Relaxed structures: P4/mmm BaNb4O6(001) on Fm-3m Au(111)

5 cells of BaNb4O6(001) on 12 of Au(111), with [110] along [10-1]; the film is strained by +2.2% and −1.7% in the plane and −0.1% along its normal. The learned potential PET-MAD placed the film on the substrate, for up to three pairs of terminations. DFT then relaxed up to 6 Å on each side of the interface, with the rest of the substrate held and the rest of the film rigid, and the same atoms of each slab alone.

The interface (60 Au, 10 Ba, 40 Nb and 60 O atoms), relaxed in r2SCAN+rVV10:
170
Lattice="5.8147 0 0 -2.9074 15.107 0 0 0 40.32" pbc="T T F"
Au 0.002 1.676 6.812
Au 2.909 1.676 6.812
Au 1.455 4.194 6.812
Au 4.362 4.194 6.812
Au 0.002 6.712 6.812
Au 2.909 6.712 6.812
Au -1.452 9.229 6.812
Au 1.455 9.229 6.812
Au 0.002 11.747 6.812
Au 2.909 11.747 6.812
Au -1.452 14.265 6.812
Au 1.455 14.265 6.812
Au 1.454 2.514 9.239
Au 4.361 2.514 9.239
Au 0 5.032 9.239
Au 2.908 5.032 9.239
Au 1.454 7.55 9.239
Au 4.361 7.55 9.239
Au 0 10.067 9.239
Au 2.908 10.067 9.239
Au -1.453 12.585 9.239
Au 1.454 12.585 9.239
Au 0 15.103 9.239
Au 2.908 15.103 9.239
Au 1.454 0.839 11.611
Au 4.361 0.839 11.611
Au 0 3.357 11.611
Au 2.907 3.357 11.611
Au 1.454 5.875 11.611
Au 4.361 5.875 11.611
Au 0 8.393 11.611
Au 2.907 8.393 11.611
Au -1.454 10.911 11.611
Au 1.454 10.911 11.611
Au 0 13.428 11.611
Au 2.907 13.428 11.611
Au 1.471 14.264 13.95
Au 0.013 1.668 13.951
Au 2.915 1.666 13.967
Au 1.476 4.19 13.982
Au 4.377 4.183 13.954
Au 0.018 6.696 13.957
Au 2.91 6.703 13.964
Au -1.442 9.211 13.959
Au 1.477 9.23 13.961
Au 0.019 11.74 13.957
Au 2.92 11.745 13.952
Au -1.436 14.254 13.977
Au 4.365 2.494 16.339
Au -1.451 7.548 16.343
Au 0.032 10.067 16.347
Au 1.449 2.469 16.364
Au 0.028 5.026 16.367
Au 2.95 5.026 16.381
Au 1.453 7.582 16.367
Au 2.942 10.093 16.369
Au -1.444 12.543 16.381
Au 1.466 12.593 16.36
Au -2.883 15.072 16.356
Au 0.039 15.051 16.382
Nb 1.01 2.185 19.125
Nb 3.912 5.195 19.101
Nb 1.01 8.205 19.113
O -0.444 9.726 19.147
Nb -1.901 11.242 19.081
Nb 1.006 14.264 19.086
O 2.454 0.673 19.169
O 5.371 0.668 19.152
O -0.449 3.682 19.155
O 2.467 3.679 19.175
O -0.451 6.704 19.155
O 2.473 6.703 19.17
O 2.45 9.719 19.159
O -0.433 12.748 19.158
O 2.462 12.745 19.151
Nb 2.467 0.656 21.187
Nb 5.365 0.659 21.185
O 3.916 2.172 21.247
Nb -0.444 3.681 21.188
Nb 2.46 3.686 21.192
O 1.006 5.196 21.247
Nb -0.443 6.713 21.188
Nb 2.458 6.706 21.188
O 3.916 8.218 21.242
Nb -0.447 9.73 21.179
Nb 2.464 9.731 21.183
O 1.007 11.238 21.232
Nb -0.448 12.749 21.179
Nb 2.464 12.741 21.177
O -1.901 14.258 21.238
Nb 1.008 2.173 23.231
Nb 3.915 5.196 23.233
Nb 1.007 8.217 23.229
Nb -1.899 11.239 23.228
Nb 1.009 14.259 23.229
O 2.461 0.66 23.327
O 5.372 0.66 23.323
O -0.446 3.685 23.327
O 2.463 3.684 23.332
O -0.446 6.706 23.326
O 2.463 6.709 23.33
O -0.444 9.728 23.319
O 2.462 9.73 23.322
O -0.445 12.745 23.32
O 2.461 12.75 23.318
O 1.006 2.174 25.296
Ba 3.915 2.177 25.295
Ba 1.008 5.198 25.295
O 3.914 5.195 25.296
O 1.006 8.217 25.296
Ba 3.915 8.219 25.295
O -1.901 11.238 25.296
Ba 1.008 11.241 25.295
Ba -1.9 14.262 25.295
O 1.006 14.259 25.296
O 2.461 0.666 27.281
O 5.368 0.665 27.283
O -0.447 3.688 27.281
O 2.461 3.687 27.283
O -0.447 6.708 27.283
O 2.461 6.709 27.281
O -0.447 9.731 27.281
O 2.461 9.73 27.283
O -0.447 12.751 27.283
O 2.461 12.752 27.281
Nb 1.006 2.175 27.374
Nb 3.914 5.197 27.374
Nb 1.006 8.218 27.374
Nb -1.901 11.24 27.374
Nb 1.006 14.261 27.374
Nb 2.46 0.664 29.385
Nb 5.367 0.668 29.386
O 3.911 2.174 29.414
Nb -0.447 3.686 29.385
Nb 2.46 3.689 29.386
O 1.003 5.196 29.414
Nb -0.448 6.711 29.386
Nb 2.46 6.707 29.385
O 3.911 8.217 29.414
Nb -0.447 9.728 29.385
Nb 2.46 9.732 29.386
O 1.003 11.238 29.414
Nb 2.46 12.75 29.385
Nb -0.448 12.754 29.386
O -1.904 14.26 29.414
Nb 1.006 2.177 31.42
Nb 3.914 5.199 31.42
Nb 1.006 8.22 31.42
Nb -1.901 11.242 31.42
Nb 1.006 14.263 31.42
O 2.461 0.666 31.514
O 5.365 0.665 31.514
O -0.446 3.688 31.514
O 2.457 3.687 31.514
O -0.45 6.708 31.514
O 2.461 6.709 31.514
O -0.447 9.731 31.514
O 2.458 9.729 31.514
O -0.45 12.751 31.514
O 2.461 12.752 31.514
Ba 3.916 2.181 33.346
Ba 1.009 5.203 33.346
Ba 3.916 8.224 33.346
Ba 1.009 11.246 33.346
Ba -1.899 14.267 33.346
O 0.998 2.169 33.457
O 3.905 5.19 33.457
O 0.998 8.212 33.457
O -1.91 11.233 33.457
O 0.998 14.254 33.457

The strained slab of P4/mmm BaNb4O6(001) alone (10 Ba, 40 Nb and 60 O atoms), relaxed in r2SCAN+rVV10:
110
Lattice="5.8147 0 0 -2.9074 15.107 0 0 0 28" pbc="T T F"
O 2.463 0.677 6.852
O 5.369 0.677 6.853
O -0.445 3.698 6.853
O 2.463 3.698 6.853
O -0.446 6.721 6.853
O 2.464 6.72 6.853
O -0.444 9.741 6.852
O 2.462 9.742 6.853
O -0.445 12.763 6.853
O 2.463 12.762 6.853
Nb 1.011 2.188 6.958
Nb 3.918 5.21 6.958
Nb 1.011 8.231 6.959
Nb -1.897 11.252 6.958
Nb 1.011 14.274 6.958
Nb 2.462 0.678 8.9
Nb 5.369 0.675 8.901
Nb -0.446 3.701 8.9
Nb 2.462 3.697 8.902
Nb -0.445 6.718 8.901
Nb 2.462 6.722 8.901
Nb -0.446 9.744 8.9
Nb 2.463 9.741 8.901
Nb -0.444 12.761 8.901
Nb 2.461 12.765 8.9
O 3.917 2.188 8.967
O 1.01 5.209 8.967
O 3.917 8.231 8.967
O 1.01 11.252 8.967
O -1.897 14.273 8.967
O 2.463 0.677 11.037
O 5.37 0.677 11.038
Nb 1.01 2.187 10.956
O -0.444 3.698 11.037
O 2.463 3.698 11.038
Nb 3.917 5.209 10.956
O -0.445 6.72 11.038
O 2.463 6.72 11.037
Nb 1.01 8.23 10.956
O -0.444 9.741 11.037
O 2.463 9.742 11.038
Nb -1.898 11.252 10.956
O -0.445 12.763 11.038
O 2.463 12.763 11.037
Nb 1.01 14.273 10.956
O 1.008 2.186 13.009
Ba 3.917 2.189 13.009
Ba 1.01 5.21 13.009
O 3.916 5.208 13.009
O 1.008 8.229 13.009
Ba 3.917 8.232 13.009
O -1.899 11.25 13.009
Ba 1.01 11.253 13.009
Ba -1.898 14.274 13.009
O 1.008 14.272 13.009
O 2.463 0.679 14.995
O 5.37 0.678 14.997
O -0.444 3.7 14.995
O 2.463 3.699 14.997
O -0.445 6.721 14.997
O 2.463 6.721 14.995
O -0.445 9.743 14.995
O 2.463 9.742 14.997
O -0.445 12.763 14.997
O 2.463 12.764 14.995
Nb 1.008 2.188 15.088
Nb 3.916 5.209 15.088
Nb 1.008 8.231 15.088
Nb -1.899 11.252 15.088
Nb 1.009 14.273 15.088
Nb 2.462 0.676 17.099
Nb 5.369 0.68 17.099
O 3.913 2.186 17.127
Nb -0.445 3.698 17.099
Nb 2.462 3.702 17.099
O 1.005 5.208 17.127
Nb -0.446 6.723 17.099
Nb 2.462 6.719 17.099
O 3.913 8.229 17.127
Nb -0.445 9.741 17.099
Nb 2.462 9.745 17.099
O 1.005 11.251 17.127
Nb -0.446 12.766 17.099
Nb 2.462 12.762 17.099
O -1.902 14.272 17.127
Nb 1.008 2.19 19.133
Nb 3.916 5.211 19.133
Nb 1.008 8.232 19.133
Nb -1.899 11.254 19.133
Nb 1.008 14.275 19.133
O 2.463 0.679 19.227
O 5.367 0.677 19.228
O -0.444 3.7 19.227
O 2.46 3.699 19.228
O -0.448 6.72 19.228
O 2.463 6.721 19.227
O -0.444 9.743 19.227
O 2.46 9.742 19.228
O -0.448 12.763 19.228
O 2.463 12.764 19.227
Ba 3.918 2.194 21.059
Ba 1.011 5.215 21.059
Ba 3.918 8.236 21.059
Ba 1.011 11.258 21.059
Ba -1.897 14.279 21.059
O 1 2.181 21.171
O 3.907 5.202 21.171
O 1 8.224 21.171
O -1.908 11.245 21.171
O 1 14.267 21.171

The interface (60 Au, 10 Ba, 40 Nb and 60 O atoms), relaxed in r2SCAN+rVV10:
170
Lattice="5.8147 0 0 -2.9074 15.107 0 0 0 40.32" pbc="T T F"
Au 0.002 1.676 6.555
Au 2.909 1.676 6.555
Au 1.455 4.194 6.555
Au 4.362 4.194 6.555
Au 0.002 6.712 6.555
Au 2.909 6.712 6.555
Au -1.452 9.229 6.555
Au 1.455 9.229 6.555
Au 0.002 11.747 6.555
Au 2.909 11.747 6.555
Au -1.452 14.265 6.555
Au 1.455 14.265 6.555
Au 1.454 2.514 8.983
Au 4.361 2.514 8.983
Au 0 5.032 8.983
Au 2.908 5.032 8.983
Au 1.454 7.55 8.983
Au 4.361 7.55 8.983
Au 0 10.067 8.983
Au 2.908 10.067 8.983
Au -1.453 12.585 8.983
Au 1.454 12.585 8.983
Au 0 15.103 8.983
Au 2.908 15.103 8.983
Au 1.454 0.839 11.354
Au 4.361 0.839 11.354
Au 0 3.357 11.354
Au 2.907 3.357 11.354
Au 1.454 5.875 11.354
Au 4.361 5.875 11.354
Au 0 8.393 11.354
Au 2.907 8.393 11.354
Au -1.454 10.911 11.354
Au 1.454 10.911 11.354
Au 0 13.428 11.354
Au 2.907 13.428 11.354
Au 0.017 1.683 13.689
Au 2.92 1.661 13.718
Au 1.474 4.186 13.714
Au 4.367 4.188 13.709
Au 0.015 6.699 13.714
Au 2.923 6.703 13.718
Au -1.434 9.209 13.711
Au 1.46 9.212 13.709
Au 0.011 11.718 13.714
Au 2.924 11.745 13.688
Au -1.425 14.251 13.701
Au 1.453 14.257 13.694
Au -2.9 15.073 16.038
Au 4.379 2.472 16.134
Au 0.003 4.986 16.118
Au 2.91 10.068 16.075
Au -1.444 12.571 16.144
Au 1.469 12.572 16.111
Au 1.468 2.475 16.157
Au 2.912 5.01 16.17
Au -1.438 7.53 16.169
Au 1.47 7.535 16.159
Au 0.002 10.052 16.192
Au 0.007 15.075 16.205
Ba 0.183 0.2 19.22
Ba 3.086 3.214 19.202
Ba 0.18 6.246 19.201
Ba 3.091 9.21 19.206
Ba 0.177 12.253 19.204
O 3.091 0.187 19.43
O 0.183 3.196 19.436
O 3.091 6.234 19.436
O 0.182 9.245 19.434
O 3.091 12.274 19.433
Nb 3.088 0.183 21.349
O 1.635 1.692 21.345
O 4.542 1.693 21.345
O 1.634 4.716 21.344
O 4.541 4.715 21.344
O -1.273 7.737 21.345
O 1.635 7.736 21.345
O -1.274 10.758 21.344
O 1.634 10.759 21.343
Nb 3.088 12.269 21.347
O -1.273 13.781 21.343
O 1.635 13.78 21.343
Nb 0.181 3.207 21.353
Nb 3.088 6.225 21.356
Nb 0.181 9.249 21.356
O 0.181 0.183 23.447
O 3.088 3.204 23.448
O 0.181 6.226 23.449
O 3.088 9.248 23.448
O 0.181 12.269 23.447
Nb 1.633 1.696 23.459
Nb 4.542 1.694 23.459
Nb 1.632 4.713 23.461
Nb 4.543 4.715 23.461
Nb -1.272 7.737 23.459
Nb 1.633 7.739 23.46
Nb -1.274 10.76 23.459
Nb 1.635 10.758 23.46
Nb -1.274 13.778 23.459
Nb 1.635 13.78 23.46
Nb 3.088 0.183 25.474
Nb 0.181 3.204 25.474
Nb 3.088 6.226 25.474
Nb 0.181 9.247 25.474
Nb 3.088 12.269 25.474
O 1.636 1.694 25.566
O 4.54 1.696 25.565
O 1.632 4.717 25.565
O 4.543 4.716 25.566
O -1.275 7.738 25.565
O 1.636 7.737 25.566
O -1.271 10.759 25.566
O 1.632 10.76 25.565
O -1.275 13.781 25.565
O 1.636 13.78 25.566
Ba 0.182 0.184 27.552
O 3.088 0.181 27.552
O 0.18 3.203 27.552
Ba 3.089 3.205 27.552
Ba 0.182 6.227 27.552
O 3.088 6.224 27.552
O 0.18 9.246 27.552
Ba 3.089 9.248 27.552
Ba 0.182 12.27 27.552
O 3.088 12.267 27.552
O 1.634 1.694 29.524
O 4.543 1.693 29.525
O 1.636 4.714 29.525
O 4.542 4.715 29.524
O -1.272 7.736 29.525
O 1.634 7.737 29.524
O -1.273 10.758 29.524
O 1.636 10.757 29.525
O -1.272 13.778 29.525
O 1.634 13.78 29.524
Nb 3.089 0.182 29.599
Nb 0.182 3.204 29.599
Nb 3.089 6.225 29.599
Nb 0.182 9.247 29.599
Nb 3.089 12.268 29.599
O 0.181 0.18 31.577
O 3.088 3.202 31.577
O 0.181 6.223 31.577
O 3.088 9.245 31.577
O 0.181 12.266 31.577
Nb 1.638 1.69 31.678
Nb 4.541 1.694 31.68
Nb 1.633 4.715 31.68
Nb 4.545 4.711 31.678
Nb -1.274 7.736 31.68
Nb 1.638 7.733 31.678
Nb -1.269 10.754 31.678
Nb 1.633 10.758 31.68
Nb -1.274 13.779 31.68
Nb 1.638 13.775 31.678
Nb 3.092 0.189 33.614
Nb 0.185 3.21 33.614
Nb 3.092 6.232 33.614
Nb 0.185 9.253 33.614
Nb 3.092 12.275 33.614
O 1.635 1.696 33.731
O 4.541 1.694 33.732
O 1.634 4.715 33.732
O 4.542 4.717 33.731
O -1.274 7.736 33.732
O 1.635 7.739 33.731
O -1.272 10.76 33.731
O 1.634 10.758 33.732
O -1.274 13.779 33.732
O 1.635 13.781 33.731

The strained slab of P4/mmm BaNb4O6(001) alone (10 Ba, 40 Nb and 60 O atoms), relaxed in r2SCAN+rVV10:
110
Lattice="5.8147 0 0 -2.9074 15.107 0 0 0 28" pbc="T T F"
O 3.09 0.187 6.818
O 0.182 3.207 6.819
O 3.091 6.23 6.818
O 0.182 9.25 6.818
O 3.091 12.273 6.819
Ba 0.183 0.192 6.953
Ba 3.09 3.212 6.953
Ba 0.183 6.235 6.953
Ba 3.09 9.255 6.953
Ba 0.182 12.277 6.953
O 1.637 1.7 8.775
O 4.543 1.7 8.775
O 1.636 4.721 8.775
O 4.544 4.721 8.775
O -1.271 7.743 8.775
O 1.637 7.742 8.775
O -1.271 10.764 8.775
O 1.636 10.764 8.775
O -1.271 13.785 8.775
O 1.637 13.785 8.775
Nb 3.09 0.189 8.859
Nb 0.183 3.21 8.858
Nb 3.09 6.232 8.859
Nb 0.183 9.253 8.859
Nb 3.09 12.274 8.858
O 0.183 0.189 10.889
Nb 1.636 1.7 10.903
Nb 4.544 1.699 10.904
O 3.09 3.211 10.889
Nb 1.637 4.721 10.904
Nb 4.543 4.722 10.903
O 0.183 6.232 10.889
Nb -1.271 7.742 10.904
Nb 1.636 7.743 10.903
O 3.09 9.253 10.889
Nb -1.271 10.764 10.903
Nb 1.636 10.763 10.904
O 0.183 12.275 10.889
Nb -1.27 13.786 10.904
Nb 1.636 13.786 10.903
Nb 3.09 0.188 12.913
Nb 0.183 3.21 12.913
Nb 3.09 6.231 12.913
Nb 0.183 9.253 12.913
Nb 3.09 12.274 12.913
O 1.638 1.7 13.005
O 4.542 1.701 13.004
O 1.635 4.722 13.004
O 4.546 4.721 13.005
O -1.273 7.744 13.004
O 1.638 7.742 13.005
O -1.269 10.764 13.005
O 1.634 10.765 13.004
O -1.273 13.787 13.004
O 1.638 13.785 13.005
Ba 0.184 0.189 14.991
O 3.09 0.187 14.992
O 0.183 3.208 14.992
Ba 3.091 3.211 14.991
Ba 0.184 6.232 14.991
O 3.09 6.229 14.992
O 0.183 9.251 14.992
Ba 3.091 9.254 14.991
Ba 0.184 12.275 14.991
O 3.09 12.272 14.992
Nb 3.092 0.188 17.038
O 1.636 1.699 16.963
O 4.545 1.698 16.964
Nb 0.184 3.209 17.038
O 1.638 4.72 16.964
O 4.544 4.721 16.963
Nb 3.092 6.231 17.038
O -1.269 7.741 16.964
O 1.637 7.742 16.963
Nb 0.184 9.252 17.038
O -1.271 10.763 16.963
O 1.638 10.762 16.964
Nb 3.091 12.273 17.038
O -1.269 13.784 16.964
O 1.637 13.785 16.963
O 0.183 0.185 19.016
O 3.091 3.207 19.016
O 0.183 6.228 19.016
O 3.091 9.25 19.016
O 0.183 12.271 19.016
Nb 1.64 1.695 19.117
Nb 4.543 1.699 19.119
Nb 1.635 4.72 19.119
Nb 4.548 4.716 19.117
Nb -1.272 7.742 19.119
Nb 1.64 7.738 19.117
Nb -1.267 10.759 19.117
Nb 1.635 10.763 19.119
Nb -1.272 13.784 19.119
Nb 1.64 13.781 19.117
Nb 3.094 0.194 21.053
Nb 0.187 3.216 21.053
Nb 3.094 6.237 21.053
Nb 0.187 9.259 21.053
Nb 3.094 12.28 21.053
O 1.637 1.701 21.17
O 4.543 1.699 21.171
O 1.636 4.72 21.171
O 4.545 4.723 21.17
O -1.271 7.742 21.171
O 1.637 7.744 21.17
O -1.27 10.765 21.17
O 1.636 10.763 21.171
O -1.271 13.785 21.171
O 1.637 13.787 21.17
